Relaxed structures from a DFT study of S substituting for Si at the Σ3 (112)[1-10] symmetric tilt grain boundary in fluorite CoSi2

They can include metastable forms and reference structures, such as a clean host or a free molecule. Learned potentials proposed many of the starting structures, and made any amorphous part.

A slab (Co66SSi131), relaxed in r2SCAN with the first 27 atoms held:
198
Lattice="11.276 0 0 0 9.2068 0 0 0 36.63" pbc="T T F"
Si 0.942 2.056 15.955
Si 4.701 2.056 15.955
Si 8.459 2.056 15.955
Co 0.942 4.343 16.138
Co 4.701 4.343 16.138
Co 8.459 4.343 16.138
Si 0.942 6.712 16.061
Si 4.701 6.712 16.061
Si 8.459 6.712 16.061
Si 2.821 5.323 17.182
Si 6.58 5.323 17.182
Si 10.339 5.323 17.182
Co 2.821 7.716 17.198
Co 6.58 7.716 17.198
Co 10.339 7.716 17.198
Si 2.821 0.9 17.333
Si 6.58 0.9 17.333
Si 10.339 0.9 17.333
Si 0.942 2.677 18.299
Si 4.701 2.677 18.299
Si 8.459 2.677 18.299
Co 0.942 4.953 18.475
Co 4.701 4.953 18.475
Co 8.459 4.953 18.475
Si 0.942 7.269 18.515
Si 4.701 7.269 18.515
Si 8.459 7.269 18.515
Co 2.831 4.141 6.496
Co 6.59 4.141 6.496
Co 10.348 4.141 6.496
Si 2.828 6.377 6.549
Si 6.587 6.377 6.548
Si 10.345 6.377 6.548
Si 0.951 4.949 7.436
Si 4.709 4.949 7.435
Si 8.468 4.949 7.436
Co 0.949 7.262 7.412
Co 4.707 7.262 7.412
Co 8.466 7.262 7.412
Si 0.945 0.348 7.507
Si 4.704 0.348 7.507
Si 8.463 0.348 7.507
Co 2.826 1.196 8.455
Co 6.584 1.196 8.455
Co 10.343 1.196 8.455
Si 2.828 8.095 8.473
Si 6.587 8.095 8.473
Si 10.345 8.095 8.473
Si 2.823 3.446 8.587
Si 6.581 3.446 8.587
Si 10.34 3.446 8.587
Si 0.947 1.937 9.59
Si 4.705 1.937 9.59
Si 8.464 1.937 9.59
Co 0.945 4.244 9.636
Co 4.704 4.244 9.636
Co 8.463 4.244 9.636
Si 0.945 6.536 9.575
Si 4.704 6.536 9.575
Si 8.462 6.536 9.575
Si 2.824 0.434 10.634
Si 6.583 0.434 10.634
Si 10.341 0.434 10.634
Co 2.825 7.327 10.638
Co 6.583 7.327 10.638
Co 10.342 7.327 10.638
Si 2.825 5.025 10.681
Si 6.584 5.025 10.681
Si 10.343 5.025 10.681
Si 0.946 8.1 11.716
Si 4.704 8.1 11.716
Si 8.463 8.1 11.716
Co 0.945 1.18 11.765
Co 4.703 1.18 11.765
Co 8.462 1.181 11.765
Si 0.942 3.475 11.793
Si 4.7 3.476 11.793
Si 8.459 3.476 11.793
Si 2.821 6.552 12.812
Si 6.579 6.552 12.812
Si 10.338 6.552 12.812
Si 2.824 1.944 12.859
Si 6.582 1.944 12.858
Si 10.341 1.944 12.859
Co 2.822 4.246 12.864
Co 6.58 4.246 12.864
Co 10.339 4.246 12.864
Si 0.942 0.434 13.914
Si 4.7 0.434 13.914
Si 8.459 0.434 13.914
Si 0.943 5.036 13.927
Si 4.702 5.036 13.927
Si 8.46 5.036 13.927
Co 0.942 7.329 13.887
Co 4.701 7.329 13.887
Co 8.459 7.329 13.887
Si 2.822 8.108 14.909
Si 6.581 8.108 14.909
Si 10.339 8.108 14.909
Si 2.821 3.575 15.026
Si 6.58 3.575 15.025
Si 10.338 3.575 15.026
Co 2.822 1.181 15.097
Co 6.58 1.181 15.096
Co 10.339 1.181 15.096
Co 2.821 1.87 19.336
Co 6.581 1.87 19.337
Co 10.338 1.87 19.337
Si 2.821 8.741 19.428
Si 6.58 8.741 19.43
Si 10.339 8.741 19.43
Si 2.821 4.194 19.546
Si 6.58 4.194 19.544
Si 10.338 4.194 19.544
Si 0.941 1.147 20.529
Si 4.701 1.148 20.53
Si 8.459 1.147 20.533
Si 0.944 5.733 20.594
Si 4.7 5.733 20.594
Si 8.46 5.732 20.594
Co 0.943 8.071 20.586
Co 4.7 8.071 20.585
Co 8.46 8.07 20.586
Si 2.823 2.646 21.59
Si 6.585 2.646 21.593
Si 10.337 2.646 21.593
Co 2.822 4.963 21.681
Co 6.578 4.963 21.679
Co 10.34 4.963 21.679
Si 2.821 7.267 21.681
Si 6.579 7.269 21.678
Si 10.339 7.269 21.678
Co 0.939 1.903 22.688
Co 4.706 1.904 22.688
Co 8.461 1.901 22.697
Si 8.459 4.192 22.744
Si 0.942 4.197 22.751
Si 4.699 4.198 22.753
Si 0.943 8.808 22.758
Si 4.704 8.808 22.757
Si 8.462 8.81 22.756
Si 2.821 1.133 23.775
Si 6.578 1.142 23.811
Si 10.341 1.141 23.811
Si 2.825 5.733 23.846
Si 6.583 5.74 23.841
Si 10.342 5.74 23.842
Co 2.823 8.037 23.842
Co 6.582 8.046 23.838
Co 10.339 8.046 23.84
Si 8.463 2.649 24.89
Si 0.935 2.656 24.879
Si 4.715 2.656 24.88
Co 8.462 4.946 24.907
Co 0.941 4.958 24.926
Co 4.71 4.959 24.927
Si 0.94 7.264 24.921
Si 4.706 7.264 24.92
Si 8.46 7.251 24.903
Co 2.824 1.866 25.936
Co 6.584 1.887 26.004
Co 10.341 1.887 26.004
Si 2.825 4.162 25.977
Si 6.593 4.194 26.011
Si 10.332 4.194 26.01
Si 2.824 8.786 26.005
Si 6.575 8.783 26.014
Si 10.35 8.784 26.016
Si 0.965 1.138 27.058
Si 4.683 1.137 27.056
Si 8.461 1.127 27.086
Si 0.925 5.717 27.081
Si 4.727 5.718 27.081
Si 8.464 5.725 27.051
Co 0.948 8.016 27.127
Co 4.698 8.016 27.122
Co 8.46 8.021 27.066
Si 2.827 2.626 28.104
Co 2.826 4.914 28.119
Si 2.824 7.163 28.088
Si 6.586 2.653 28.157
Si 10.343 2.654 28.158
Co 6.615 4.977 28.183
Co 10.313 4.977 28.182
Si 6.581 7.237 28.252
Si 10.337 7.237 28.25
Si 8.464 4.091 29.146
Si 0.923 4.158 29.076
Si 4.728 4.154 29.075
Si 8.47 8.794 29.141
Si 0.952 8.885 29.149
Si 4.704 8.881 29.149
Co 0.974 1.901 29.24
Co 4.681 1.897 29.238
Co 8.465 1.788 29.322
S 2.824 7.996 30.225
Si 6.521 1.287 30.254
Si 10.41 1.282 30.252

A slab (Co66SSi131), relaxed in r2SCAN with the first 27 atoms held:
198
Lattice="11.276 0 0 0 9.2068 0 0 0 36.63" pbc="T T F"
Si 0.942 2.056 15.955
Si 4.701 2.056 15.955
Si 8.459 2.056 15.955
Co 0.942 4.343 16.138
Co 4.701 4.343 16.138
Co 8.459 4.343 16.138
Si 0.942 6.712 16.061
Si 4.701 6.712 16.061
Si 8.459 6.712 16.061
Si 2.821 5.323 17.182
Si 6.58 5.323 17.182
Si 10.339 5.323 17.182
Co 2.821 7.716 17.198
Co 6.58 7.716 17.198
Co 10.339 7.716 17.198
Si 2.821 0.9 17.333
Si 6.58 0.9 17.333
Si 10.339 0.9 17.333
Si 0.942 2.677 18.299
Si 4.701 2.677 18.299
Si 8.459 2.677 18.299
Co 0.942 4.953 18.475
Co 4.701 4.953 18.475
Co 8.459 4.953 18.475
Si 0.942 7.269 18.515
Si 4.701 7.269 18.515
Si 8.459 7.269 18.515
Co 2.831 4.141 6.496
Co 6.59 4.141 6.496
Co 10.348 4.141 6.496
Si 2.828 6.376 6.549
Si 6.587 6.376 6.549
Si 10.345 6.376 6.549
Si 0.951 4.949 7.436
Si 4.709 4.949 7.436
Si 8.468 4.949 7.436
Co 0.949 7.262 7.413
Co 4.707 7.262 7.412
Co 8.466 7.262 7.412
Si 0.946 0.347 7.507
Si 4.704 0.347 7.507
Si 8.463 0.347 7.507
Co 2.826 1.195 8.455
Co 6.584 1.195 8.455
Co 10.343 1.195 8.455
Si 2.828 8.095 8.473
Si 6.587 8.095 8.473
Si 10.345 8.095 8.473
Si 2.823 3.446 8.587
Si 6.582 3.446 8.587
Si 10.34 3.446 8.587
Si 0.947 1.936 9.59
Si 4.705 1.936 9.59
Si 8.464 1.936 9.59
Co 0.945 4.244 9.637
Co 4.704 4.244 9.636
Co 8.463 4.244 9.636
Si 0.945 6.536 9.575
Si 4.704 6.536 9.575
Si 8.462 6.536 9.575
Si 2.824 0.433 10.634
Si 6.583 0.433 10.634
Si 10.341 0.433 10.634
Co 2.825 7.327 10.639
Co 6.583 7.327 10.638
Co 10.342 7.327 10.638
Si 2.826 5.024 10.681
Si 6.584 5.024 10.681
Si 10.343 5.024 10.681
Si 0.946 8.099 11.716
Si 4.704 8.099 11.716
Si 8.463 8.099 11.716
Co 0.945 1.18 11.765
Co 4.704 1.18 11.765
Co 8.462 1.18 11.765
Si 0.942 3.475 11.793
Si 4.7 3.475 11.793
Si 8.459 3.475 11.793
Si 2.821 6.552 12.813
Si 6.579 6.552 12.812
Si 10.338 6.552 12.813
Si 2.824 1.944 12.858
Si 6.582 1.944 12.858
Si 10.341 1.944 12.858
Co 2.822 4.246 12.864
Co 6.58 4.245 12.864
Co 10.339 4.246 12.864
Si 0.942 0.434 13.914
Si 4.7 0.434 13.914
Si 8.459 0.433 13.914
Si 0.943 5.035 13.927
Si 4.702 5.035 13.927
Si 8.46 5.035 13.927
Co 0.942 7.329 13.887
Co 4.7 7.329 13.887
Co 8.459 7.329 13.887
Si 2.822 8.108 14.909
Si 6.581 8.108 14.909
Si 10.339 8.108 14.909
Si 2.821 3.575 15.026
Si 6.58 3.574 15.026
Si 10.338 3.575 15.026
Co 2.822 1.182 15.096
Co 6.58 1.181 15.096
Co 10.339 1.182 15.096
Co 2.821 1.869 19.337
Co 6.58 1.866 19.336
Co 10.339 1.871 19.338
Si 2.82 8.741 19.429
Si 6.582 8.74 19.43
Si 10.34 8.742 19.429
Si 2.821 4.192 19.542
Si 6.58 4.189 19.54
Si 10.339 4.195 19.545
Si 4.699 1.146 20.531
Si 8.46 1.146 20.529
Si 0.942 1.151 20.535
Si 0.942 5.736 20.596
Si 4.699 5.732 20.591
Si 8.461 5.732 20.593
Co 0.941 8.073 20.587
Co 4.699 8.069 20.583
Co 8.464 8.069 20.588
Si 2.821 2.646 21.593
Si 6.579 2.64 21.592
Si 10.341 2.648 21.597
Co 2.818 4.961 21.675
Co 6.578 4.958 21.67
Co 10.339 4.967 21.681
Si 2.82 7.27 21.682
Si 6.58 7.262 21.665
Si 10.343 7.273 21.692
Co 0.945 1.91 22.698
Co 4.696 1.899 22.692
Co 8.46 1.897 22.688
Si 4.698 4.19 22.74
Si 8.457 4.189 22.739
Si 0.94 4.205 22.76
Si 0.945 8.815 22.758
Si 4.696 8.806 22.751
Si 8.479 8.807 22.758
Si 2.817 1.143 23.812
Si 6.579 1.137 23.797
Si 10.34 1.147 23.803
Si 2.82 5.735 23.835
Si 6.579 5.727 23.833
Si 10.345 5.736 23.849
Co 2.812 8.041 23.846
Co 6.589 8.038 23.818
Co 10.359 8.047 23.87
Si 4.698 2.645 24.886
Si 0.943 2.669 24.89
Si 8.454 2.65 24.88
Co 4.697 4.94 24.905
Co 8.455 4.945 24.902
Co 0.947 4.975 24.932
Si 4.704 7.237 24.867
Si 8.461 7.246 24.893
Si 0.955 7.279 24.968
Co 2.819 1.886 26.008
Co 6.573 1.877 25.988
Co 10.336 1.892 25.984
Si 2.825 4.209 26.006
Si 6.576 4.184 25.997
Si 10.333 4.206 26.007
Si 2.837 8.787 26.011
Si 6.611 8.787 25.973
Si 10.376 8.798 26.037
Si 8.431 5.706 27.047
Co 4.745 8.013 27.005
Si 4.697 1.101 27.061
Si 8.459 1.132 27.055
Si 0.926 1.172 27.078
Si 0.952 5.744 27.082
Si 4.71 5.714 27.052
Co 8.469 8.008 27.065
Co 0.997 8.056 27.219
Si 2.82 2.72 28.107
Si 10.316 2.699 28.139
Si 10.33 7.24 28.149
Si 6.533 2.626 28.151
Co 6.565 4.929 28.179
Co 2.842 4.989 28.202
Co 10.305 5.014 28.173
Si 6.603 7.192 28.174
Si 2.92 7.236 28.251
Si 4.704 4.079 29.141
Si 8.448 4.122 29.138
Si 0.905 4.246 29.113
Si 4.841 8.671 29.133
Si 8.461 8.831 29.124
Co 0.936 2.025 29.223
Si 1.014 8.956 29.24
Co 4.574 1.717 29.28
Co 8.439 1.84 29.262
Si 10.375 1.078 30.108
S 2.661 1.161 30.208
Si 6.533 1.151 30.163

A slab (Co66SSi131), relaxed in r2SCAN with the first 27 atoms held:
198
Lattice="11.276 0 0 0 9.2068 0 0 0 36.63" pbc="T T F"
Si 0.942 2.056 15.955
Si 4.701 2.056 15.955
Si 8.459 2.056 15.955
Co 0.942 4.343 16.138
Co 4.701 4.343 16.138
Co 8.459 4.343 16.138
Si 0.942 6.712 16.061
Si 4.701 6.712 16.061
Si 8.459 6.712 16.061
Si 2.821 5.323 17.182
Si 6.58 5.323 17.182
Si 10.339 5.323 17.182
Co 2.821 7.716 17.198
Co 6.58 7.716 17.198
Co 10.339 7.716 17.198
Si 2.821 0.9 17.333
Si 6.58 0.9 17.333
Si 10.339 0.9 17.333
Si 0.942 2.677 18.299
Si 4.701 2.677 18.299
Si 8.459 2.677 18.299
Co 0.942 4.953 18.475
Co 4.701 4.953 18.475
Co 8.459 4.953 18.475
Si 0.942 7.269 18.515
Si 4.701 7.269 18.515
Si 8.459 7.269 18.515
S 0.951 3.942 5.631
Si 2.946 6.729 6.417
Si 10.23 6.727 6.418
Co 6.593 4.197 6.519
Si 6.587 6.384 6.584
Co 2.157 4.776 7.043
Co 11.02 4.773 7.041
Si 4.596 5.005 7.419
Si 8.582 5.006 7.417
Co 0.95 7.056 7.405
Co 4.761 7.348 7.423
Co 8.414 7.349 7.423
Si 0.947 0.187 7.542
Si 4.705 0.396 7.543
Si 8.46 0.397 7.54
Co 2.796 1.124 8.51
Co 10.372 1.124 8.508
Co 6.583 1.236 8.48
Si 2.825 8.05 8.522
Si 10.348 8.049 8.522
Si 6.587 8.145 8.538
Si 2.896 3.361 8.578
Si 10.268 3.363 8.576
Si 6.578 3.479 8.583
Co 0.945 4.296 9.355
Si 0.946 1.939 9.59
Si 4.698 1.939 9.606
Si 8.47 1.938 9.605
Co 8.467 4.249 9.626
Co 4.696 4.251 9.628
Si 0.945 6.545 9.591
Si 4.708 6.547 9.578
Si 8.459 6.547 9.578
Si 2.792 5.011 10.647
Si 10.373 5.011 10.643
Si 2.818 0.422 10.682
Si 6.582 0.441 10.661
Si 10.348 0.422 10.681
Si 6.584 5.03 10.679
Co 2.816 7.316 10.67
Co 6.583 7.332 10.666
Co 10.351 7.316 10.668
Si 0.943 3.521 11.652
Si 0.945 8.122 11.731
Si 4.701 8.098 11.727
Si 8.466 8.096 11.726
Co 0.945 1.224 11.767
Co 4.697 1.185 11.777
Co 8.469 1.184 11.777
Si 4.701 3.482 11.786
Si 8.458 3.481 11.784
Co 2.798 4.247 12.826
Co 10.363 4.247 12.825
Si 2.819 6.548 12.826
Si 6.579 6.546 12.829
Si 10.339 6.548 12.825
Si 6.583 1.947 12.867
Si 2.822 1.957 12.87
Si 10.343 1.957 12.869
Co 6.581 4.244 12.865
Si 0.942 0.442 13.909
Si 4.7 0.431 13.921
Si 8.46 0.431 13.92
Si 0.942 5.038 13.924
Si 4.688 5.029 13.916
Si 8.474 5.028 13.916
Co 0.942 7.336 13.894
Co 4.699 7.326 13.894
Co 8.461 7.325 13.895
Si 2.823 8.112 14.914
Si 6.581 8.107 14.911
Si 10.338 8.112 14.914
Si 2.817 3.579 15.009
Si 6.58 3.576 15.028
Si 10.343 3.579 15.008
Co 2.822 1.183 15.098
Co 6.58 1.179 15.1
Co 10.339 1.183 15.098
Co 2.821 1.868 19.337
Co 6.58 1.869 19.336
Co 10.339 1.868 19.337
Si 2.821 8.74 19.431
Si 6.58 8.741 19.431
Si 10.338 8.74 19.431
Si 2.821 4.192 19.542
Si 6.58 4.193 19.543
Si 10.338 4.191 19.542
Si 0.942 1.146 20.53
Si 4.701 1.147 20.529
Si 8.46 1.147 20.529
Si 0.942 5.734 20.593
Si 4.701 5.733 20.593
Si 8.459 5.733 20.593
Co 0.942 8.069 20.587
Co 4.7 8.069 20.587
Co 8.458 8.069 20.587
Si 2.822 2.645 21.592
Si 6.581 2.645 21.592
Si 10.339 2.644 21.592
Co 2.821 4.963 21.676
Co 6.579 4.963 21.676
Co 10.338 4.963 21.676
Si 2.821 7.269 21.681
Si 6.579 7.269 21.681
Si 10.338 7.269 21.681
Co 0.942 1.901 22.689
Co 4.701 1.9 22.688
Co 8.459 1.9 22.688
Si 0.941 4.193 22.745
Si 4.699 4.193 22.745
Si 8.458 4.193 22.745
Si 0.942 8.809 22.756
Si 4.701 8.809 22.756
Si 8.459 8.809 22.756
Si 2.82 1.143 23.799
Si 6.579 1.143 23.8
Si 10.337 1.143 23.799
Si 2.823 5.733 23.842
Si 6.582 5.733 23.842
Si 10.34 5.733 23.842
Co 2.821 8.044 23.846
Co 6.579 8.044 23.846
Co 10.338 8.044 23.846
Si 0.943 2.656 24.88
Si 4.702 2.656 24.879
Si 8.461 2.656 24.879
Co 0.944 4.951 24.911
Co 4.703 4.951 24.911
Co 8.461 4.951 24.911
Si 0.941 7.252 24.913
Si 4.7 7.252 24.913
Si 8.458 7.252 24.912
Co 2.822 1.887 25.983
Co 6.581 1.887 25.983
Co 10.34 1.887 25.983
Si 2.823 4.196 26.006
Si 6.582 4.196 26.006
Si 10.34 4.196 26.006
Si 2.821 8.79 26.012
Si 6.58 8.79 26.012
Si 10.338 8.79 26.012
Si 0.942 1.137 27.055
Si 4.701 1.137 27.055
Si 8.46 1.137 27.055
Si 0.945 5.713 27.058
Si 4.704 5.713 27.058
Si 8.463 5.713 27.058
Co 0.94 8.015 27.099
Co 4.699 8.015 27.099
Co 8.457 8.015 27.098
Si 2.825 2.678 28.142
Si 6.584 2.678 28.142
Si 10.342 2.678 28.142
Co 2.825 4.985 28.183
Co 6.584 4.985 28.184
Co 10.342 4.985 28.183
Si 2.819 7.226 28.188
Si 6.578 7.227 28.189
Si 10.336 7.226 28.189
Si 0.945 4.135 29.139
Si 4.704 4.136 29.139
Si 8.463 4.135 29.139
Si 0.949 8.848 29.145
Si 4.707 8.848 29.146
Si 8.466 8.847 29.145
Co 0.947 1.869 29.246
Co 4.705 1.869 29.246
Co 8.464 1.868 29.246
Si 2.827 1.104 30.135
Si 6.585 1.104 30.135
Si 10.344 1.104 30.135

A slab (Co66SSi131), relaxed in r2SCAN with the first 27 atoms held:
198
Lattice="11.276 0 0 0 9.2068 0 0 0 36.63" pbc="T T F"
Si 0.942 2.056 15.955
Si 4.701 2.056 15.955
Si 8.459 2.056 15.955
Co 0.942 4.343 16.138
Co 4.701 4.343 16.138
Co 8.459 4.343 16.138
Si 0.942 6.712 16.061
Si 4.701 6.712 16.061
Si 8.459 6.712 16.061
Si 2.821 5.323 17.182
Si 6.58 5.323 17.182
Si 10.339 5.323 17.182
Co 2.821 7.716 17.198
Co 6.58 7.716 17.198
Co 10.339 7.716 17.198
Si 2.821 0.9 17.333
Si 6.58 0.9 17.333
Si 10.339 0.9 17.333
Si 0.942 2.677 18.299
Si 4.701 2.677 18.299
Si 8.459 2.677 18.299
Co 0.942 4.953 18.475
Co 4.701 4.953 18.475
Co 8.459 4.953 18.475
Si 0.942 7.269 18.515
Si 4.701 7.269 18.515
Si 8.459 7.269 18.515
S 2.825 6.494 6.362
Co 6.603 4.162 6.479
Co 10.329 4.162 6.479
Co 2.827 4.327 6.472
Si 6.578 6.394 6.553
Si 10.348 6.394 6.552
Co 4.628 7.25 7.377
Co 1.023 7.252 7.375
Co 8.463 7.262 7.424
Si 0.938 0.347 7.518
Si 4.71 0.346 7.52
Si 8.461 0.338 7.525
Si 0.901 4.917 7.465
Si 4.753 4.916 7.465
Si 8.466 4.946 7.451
Co 2.825 1.23 8.436
Co 6.58 1.188 8.451
Co 10.346 1.188 8.45
Si 2.823 3.489 8.541
Si 6.551 8.075 8.455
Si 10.376 8.076 8.454
Si 2.826 8.156 8.523
Si 6.589 3.445 8.582
Si 10.332 3.446 8.582
Si 8.463 1.936 9.589
Si 0.946 1.956 9.59
Si 4.704 1.956 9.59
Co 8.461 4.242 9.645
Co 0.943 4.258 9.637
Co 4.705 4.257 9.638
Si 0.944 6.545 9.557
Si 4.703 6.545 9.559
Si 8.461 6.536 9.583
Si 6.581 0.432 10.631
Si 10.342 0.433 10.631
Si 2.824 0.454 10.635
Co 2.824 7.334 10.625
Co 6.575 7.327 10.631
Co 10.35 7.327 10.629
Si 2.825 5.018 10.7
Si 6.584 5.023 10.687
Si 10.341 5.023 10.686
Si 0.945 8.103 11.715
Si 4.703 8.103 11.714
Si 8.462 8.096 11.708
Co 0.947 1.186 11.759
Co 4.7 1.186 11.759
Co 8.462 1.179 11.762
Si 0.946 3.487 11.791
Si 4.697 3.487 11.791
Si 8.459 3.477 11.799
Si 2.821 6.554 12.806
Si 6.579 6.554 12.808
Si 10.338 6.554 12.808
Si 6.58 1.946 12.857
Si 10.342 1.947 12.857
Si 2.823 1.952 12.864
Co 2.822 4.248 12.877
Co 6.581 4.247 12.869
Co 10.339 4.247 12.869
Si 0.941 0.437 13.911
Si 4.701 0.437 13.911
Si 8.459 0.435 13.912
Si 0.943 5.037 13.929
Si 4.702 5.037 13.929
Si 8.46 5.037 13.929
Co 0.943 7.331 13.883
Co 4.7 7.331 13.883
Co 8.459 7.33 13.884
Si 2.822 8.108 14.908
Si 6.581 8.108 14.907
Si 10.34 8.108 14.907
Si 2.821 3.574 15.031
Si 6.579 3.574 15.027
Si 10.339 3.574 15.027
Co 2.821 1.179 15.097
Co 6.58 1.181 15.096
Co 10.338 1.181 15.096
Co 2.821 1.869 19.336
Co 6.58 1.869 19.336
Co 10.339 1.869 19.336
Si 2.821 8.741 19.43
Si 6.58 8.741 19.431
Si 10.339 8.741 19.431
Si 2.821 4.193 19.542
Si 6.58 4.193 19.542
Si 10.338 4.193 19.542
Si 0.942 1.147 20.528
Si 4.7 1.147 20.528
Si 8.459 1.147 20.528
Si 0.942 5.734 20.593
Si 4.701 5.734 20.593
Si 8.459 5.734 20.593
Co 0.942 8.07 20.587
Co 4.7 8.07 20.587
Co 8.459 8.07 20.587
Si 2.822 2.646 21.592
Si 6.581 2.645 21.592
Si 10.339 2.645 21.592
Co 2.821 4.964 21.675
Co 6.58 4.964 21.676
Co 10.338 4.964 21.675
Si 2.821 7.27 21.682
Si 6.579 7.269 21.681
Si 10.338 7.269 21.681
Co 0.942 1.901 22.687
Co 4.701 1.901 22.687
Co 8.46 1.901 22.688
Si 0.941 4.194 22.744
Si 4.699 4.194 22.744
Si 8.458 4.194 22.745
Si 0.943 8.81 22.757
Si 4.701 8.81 22.756
Si 8.46 8.809 22.756
Si 2.82 1.143 23.799
Si 6.579 1.143 23.799
Si 10.338 1.143 23.799
Si 2.824 5.734 23.842
Si 6.582 5.734 23.842
Si 10.341 5.734 23.842
Co 2.821 8.044 23.847
Co 6.58 8.044 23.846
Co 10.338 8.044 23.846
Si 0.944 2.657 24.879
Si 4.702 2.657 24.879
Si 8.461 2.657 24.879
Co 0.945 4.951 24.911
Co 4.703 4.951 24.911
Co 8.462 4.951 24.911
Si 0.941 7.253 24.913
Si 4.7 7.253 24.913
Si 8.459 7.253 24.913
Co 2.823 1.887 25.983
Co 6.582 1.887 25.983
Co 10.34 1.887 25.983
Si 2.823 4.197 26.006
Si 6.582 4.197 26.006
Si 10.34 4.197 26.006
Si 2.821 8.791 26.012
Si 6.58 8.791 26.012
Si 10.339 8.791 26.012
Si 0.943 1.138 27.055
Si 4.701 1.138 27.055
Si 8.46 1.138 27.055
Si 0.946 5.714 27.058
Si 4.705 5.714 27.058
Si 8.463 5.715 27.058
Co 0.94 8.016 27.099
Co 4.699 8.016 27.099
Co 8.458 8.016 27.098
Si 2.825 2.679 28.141
Si 6.584 2.679 28.141
Si 10.342 2.679 28.141
Co 2.825 4.986 28.183
Co 6.584 4.986 28.184
Co 10.342 4.986 28.183
Si 2.819 7.227 28.188
Si 6.578 7.228 28.189
Si 10.336 7.228 28.189
Si 0.946 4.137 29.139
Si 4.704 4.137 29.139
Si 8.463 4.137 29.14
Si 8.467 8.849 29.145
Si 0.949 8.85 29.146
Si 4.708 8.85 29.146
Co 0.947 1.87 29.246
Co 4.706 1.87 29.246
Co 8.464 1.869 29.246
Si 2.827 1.105 30.135
Si 6.585 1.106 30.135
Si 10.344 1.106 30.135
